Relaxed crystal structures

Hg2Sn2Sb3As (C2), relaxed in r2SCAN+rVV10:
{"group": "C2", "cell": {"a": 14.162, "b": 6.429, "c": 6.414, "beta": 116.43}, "sites": [["Hg", "4c", 0.1195, 0, 0.8548], ["Sn", "4c", 0.1216, 0.4773, 0.3811], ["Sb", "2a", 0, 0.7399, 0], ["Sb", "4c", 0.2501, 0.7351, 0.7561], ["As", "2b", 0, 0.2409, 0.5]]}
